Relaxed point defects in CaAgAsS3 (P213)

Each is one defect in a periodic cell, named by the atoms that it adds and removes. Nearby atoms may have rearranged, and its site needn't be the most stable one. Unless it was free, the lattice is the bulk crystal's, which may come from another functional.

P in place of one S atom (Ag8As8Ca8PS23, charge +1), loosely relaxed in r2SCAN:
48
Lattice="8.5158 8.5158 0 8.5158 0 -8.5158 0 8.5158 -8.5158" pbc="T T T"
As 14.782 15.12 -15.195
S 14.003 12.985 -14.922
As 10.894 10.813 -14.681
P 8.68 10.532 -13.95
Ca 9.203 7.674 -13.572
S 6.472 7.139 -12.986
Ag 8.501 12.627 -12.742
S 10.58 14.042 -12.656
Ca 13.32 13.526 -12.235
S 13.175 10.692 -11.491
As 6.544 10.481 -10.946
S 9.723 8.278 -10.839
As 15.264 10.669 -10.769
S 7.106 12.661 -10.633
As 10.323 14.665 -10.479
S 7.142 4.282 -10.393
As 10.292 6.109 -10.394
S 4 6.41 -9.913
S 12.487 6.467 -9.942
Ca 3.578 9.169 -9.283
Ca 11.846 9.162 -9.321
Ag 8.138 8.29 -8.953
S 6.249 9.837 -8.768
Ag 0.278 8.39 -8.52
S 10.54 11.487 -8.425
S 10.622 2.904 -8.338
Ag 12.426 4.602 -8.309
Ag 3.916 4.596 -8.238
Ca 7.73 12.062 -7.913
Ca 8.031 3.815 -7.695
S 8.356 6.506 -7.264
S 8.417 14.658 -7.253
S 7.427 1.226 -6.952
As 6.168 6.689 -6.617
S 2.975 8.619 -6.49
S 11.505 8.743 -6.541
S 5.565 4.501 -6.409
As 10.884 10.906 -6.255
S 8.692 10.564 -5.62
Ca 9.241 7.85 -4.969
Ag 4.664 0.311 -4.687
Ag 4.598 8.784 -4.599
S 6.488 7.174 -4.423
S 1.893 5.252 -3.986
Ag 8.518 12.079 -3.757
Ca 4.829 4.91 -3.655
S 4.367 2.174 -3.065
S 9.79 8.352 -2.224

P in place of one S atom (Ag8As8Ca8PS23, charge +3), loosely relaxed in r2SCAN:
48
Lattice="8.5158 8.5158 0 8.5158 0 -8.5158 0 8.5158 -8.5158" pbc="T T T"
As 14.588 15.267 -15.149
S 10.745 8.824 -14.82
S 14.036 12.802 -14.668
P 10.634 10.912 -14.392
As 12.994 10.822 -13.917
Ca 9.007 7.415 -13.21
S 6.274 7.56 -13.083
Ag 9.35 12.032 -12.617
S 10.637 14.23 -12.515
Ca 13.373 13.88 -11.969
S 12.794 11.026 -11.647
As 15.056 10.598 -11.107
As 6.474 10.167 -10.887
S 7.516 12.2 -10.927
S 7.242 4.205 -10.802
S 9.79 8.167 -10.645
As 10.526 6.008 -10.403
As 10.259 14.72 -10.325
S 12.69 6.376 -9.808
S 3.892 6.572 -9.627
Ca 11.993 9.087 -9.181
Ca 3.347 9.295 -9.109
S 14.695 10.035 -8.945
Ag 8.156 8.218 -8.772
Ag 16.295 8.183 -8.734
S 6.212 9.785 -8.665
S 10.585 11.437 -8.49
Ag 3.929 4.545 -8.182
Ca 7.74 3.799 -8.055
Ag 12.48 4.706 -8.052
Ca 7.833 12.001 -8.068
S 10.531 3.155 -7.815
S 8.164 14.8 -7.204
S 8.316 6.363 -7.122
As 6.131 6.545 -6.583
S 11.309 8.614 -6.516
S 5.587 4.349 -6.338
As 10.818 10.839 -6.297
S 8.628 10.627 -5.699
Ca 9.067 7.934 -4.854
Ag 4.076 8.097 -4.937
Ag 4.222 0.499 -4.574
S 6.276 7.241 -4.385
Ag 0.408 3.968 -4.11
S 2.366 5.489 -4.088
Ca 5.135 4.796 -3.542
S 4.297 2.205 -2.831
S 9.567 8.373 -2.007

P in place of one S atom (Ag8As8Ca8PS23, atomic moments summing to 0.6 μB), loosely relaxed in r2SCAN:
48
Lattice="8.5158 8.5158 0 8.5158 0 -8.5158 0 8.5158 -8.5158" pbc="T T T"
As 14.686 15.073 -15.102
S 14.085 12.898 -14.808
As 10.466 10.696 -14.713
P 8.377 10.435 -14.035
Ca 9.227 7.686 -13.431
S 6.455 7.168 -12.929
Ag 9.003 12.383 -12.697
S 10.712 14.154 -12.611
Ca 13.434 13.464 -12.076
S 12.901 10.724 -11.459
As 6.626 10.377 -10.91
As 15.079 10.447 -10.856
S 9.854 8.283 -10.695
S 7.377 12.517 -10.703
S 7.193 4.102 -10.582
As 10.452 6.106 -10.38
As 10.402 14.732 -10.426
S 4.06 6.509 -9.831
S 12.622 6.394 -9.748
Ca 12.087 9.17 -9.193
Ca 3.57 9.261 -9.195
Ag 8.232 8.227 -8.823
S 6.332 9.827 -8.716
S 14.813 9.84 -8.675
S 10.593 11.463 -8.37
S 10.494 2.979 -8.335
Ag 3.9 4.624 -8.229
Ag 12.421 4.501 -8.117
Ca 7.833 12.081 -7.892
Ca 7.737 3.651 -7.83
S 8.328 6.358 -7.189
S 8.34 14.811 -7.24
As 6.151 6.677 -6.581
S 2.924 8.63 -6.463
S 11.461 8.701 -6.44
S 5.471 4.527 -6.313
As 10.874 10.889 -6.187
S 8.691 10.611 -5.593
Ca 9.181 7.888 -4.935
Ag 4.585 0.29 -4.578
Ag 4.506 8.87 -4.585
S 6.435 7.286 -4.405
S 2.247 5.473 -4.026
Ag 0.298 3.934 -3.937
Ca 5.025 4.954 -3.53
S 4.453 2.206 -2.979
S 9.805 8.397 -2.167
Ag 8.189 8.238 -0.273

P in place of one S atom (Ag8As8Ca8PS23, charge +2, atomic moments summing to 0.6 μB), loosely relaxed in r2SCAN:
48
Lattice="8.5158 8.5158 0 8.5158 0 -8.5158 0 8.5158 -8.5158" pbc="T T T"
As 14.71 15.126 -15.205
S 14.014 12.981 -14.936
As 11.081 10.842 -14.717
P 8.867 10.656 -13.851
Ca 9.168 7.595 -13.574
S 6.441 7.132 -12.995
Ag 8.501 12.695 -12.588
S 10.566 14.06 -12.647
Ca 13.306 13.512 -12.235
S 13.141 10.669 -11.543
S 9.688 8.26 -10.876
As 6.494 10.469 -10.945
As 15.238 10.625 -10.888
S 7.001 12.667 -10.626
S 7.103 4.234 -10.44
As 10.247 6.087 -10.438
As 10.316 14.639 -10.444
S 12.44 6.437 -10.003
S 3.991 6.37 -9.893
Ca 3.592 9.12 -9.3
Ca 11.812 9.122 -9.331
Ag 8.133 8.309 -8.971
S 6.24 9.842 -8.766
Ag 12.479 4.598 -8.361
Ag 0.265 8.513 -8.447
S 10.554 11.474 -8.441
S 10.666 2.886 -8.35
Ag 3.97 4.529 -8.236
Ca 7.749 12.084 -7.946
Ca 8.107 3.892 -7.805
S 8.385 6.542 -7.263
S 8.348 14.741 -7.329
S 7.599 1.321 -6.737
As 6.186 6.666 -6.641
S 2.936 8.616 -6.474
S 11.479 8.724 -6.546
S 5.663 4.451 -6.443
As 10.885 10.893 -6.269
S 8.678 10.565 -5.664
Ca 9.215 7.878 -4.939
Ag 4.596 0.263 -4.662
Ag 4.581 8.721 -4.595
S 6.473 7.131 -4.441
S 1.844 5.217 -4.031
Ag 8.459 12.073 -3.819
Ca 4.768 4.875 -3.721
S 4.321 2.141 -3.068
S 9.75 8.318 -2.161

P in place of one S atom (Ag16As16Ca16PS47, charge -1), relaxed in r2SCAN:
96
Lattice="8.5158 -8.5158 -8.5158 8.5158 8.5158 -8.5158 8.5158 -8.5158 8.5158" pbc="T T T"
Ag 13.149 0.317 -13.1
S 14.976 -1.359 -12.929
S 19.235 -3.008 -12.581
Ca 13.458 -3.59 -12.065
S 12.989 2.21 -11.499
S 15.732 -4.445 -10.563
As 18.948 -2.373 -10.418
As 10.436 -2.336 -10.423
As 10.431 6.171 -10.422
S 12.606 -2.051 -9.805
Ca 12.044 -7.792 -9.172
Ca 12.106 0.709 -9.234
Ag 16.713 -0.327 -8.819
S 14.823 -7.22 -8.676
S 23.313 -7.205 -8.711
S 14.842 1.301 -8.683
S 10.548 -5.551 -8.407
S 10.571 2.963 -8.363
S 19.078 -5.557 -8.343
Ag 12.42 -3.974 -8.205
Ag 20.968 -3.95 -8.209
Ca 7.854 -4.964 -7.791
Ca 16.323 -4.959 -7.81
S 8.344 -2.173 -7.236
S 16.86 -2.215 -7.204
S 8.327 6.284 -7.229
As 14.694 -10.422 -6.604
As 14.681 -1.927 -6.601
S 11.465 -8.426 -6.5
S 20.012 -8.337 -6.452
S 11.478 0.168 -6.481
S 14.047 -4.09 -6.32
As 19.379 -6.169 -6.171
As 10.859 2.34 -6.192
As 10.691 -6.224 -6.135
S 8.689 2.046 -5.571
P 8.54 -6.546 -5.537
S 17.207 -6.467 -5.549
Ca 9.238 -9.225 -4.97
Ca 17.738 -9.219 -4.951
Ca 9.216 -0.708 -4.959
Ca 17.715 -0.705 -4.932
Ag 13.047 -8.212 -4.628
Ag 13.072 0.294 -4.574
S 14.979 -9.803 -4.433
S 6.467 -1.282 -4.434
S 14.959 -1.317 -4.424
S 19.235 -11.489 -4.08
S 10.674 -2.977 -4.057
S 19.233 -2.964 -4.082
Ag 8.794 -4.672 -4.035
Ag 17.332 -4.558 -3.953
Ag 17.334 -13.084 -3.942
Ag 8.812 3.93 -3.949
Ca 13.467 -12.082 -3.564
Ca 4.982 -3.557 -3.565
Ca 13.421 -3.581 -3.573
S 12.925 -6.338 -2.984
S 4.429 2.187 -2.962
S 12.916 2.193 -2.98
As 15.096 -6.61 -2.369
As 15.094 1.918 -2.358
As 6.654 -6.562 -2.348
As 6.596 1.897 -2.337
S 9.805 -8.725 -2.188
S 18.348 -8.672 -2.214
S 9.793 -0.172 -2.197
S 15.717 -12.945 -2.066
S 15.708 -4.436 -2.074
S 7.236 -4.389 -2.018
As 10.408 -2.347 -1.902
S 12.606 -10.571 -1.296
S 12.588 -2.065 -1.292
S 4.088 -2.042 -1.314
Ca 12.061 -7.83 -0.708
Ca 12.065 0.69 -0.703
Ag 16.737 -8.805 -0.325
Ag 8.197 -0.307 -0.293
S 14.816 -7.226 -0.194
Ag 16.73 -0.259 -0.238
S 10.56 -5.564 0.167
Ag 12.462 -3.965 0.303
Ag 3.95 -3.937 0.293
Ca 7.813 -4.953 0.707
Ca 16.32 -4.962 0.681
S 8.36 -2.206 1.304
As 14.686 -10.403 1.902
As 14.682 -1.943 1.925
S 11.462 -8.357 2.054
S 14.048 -12.56 2.19
S 5.545 -4.078 2.2
S 14.052 -4.12 2.205
As 10.853 -6.182 2.339
S 8.686 -6.469 2.971
Ag 13.071 -8.214 3.947
S 9.789 -8.698 6.331
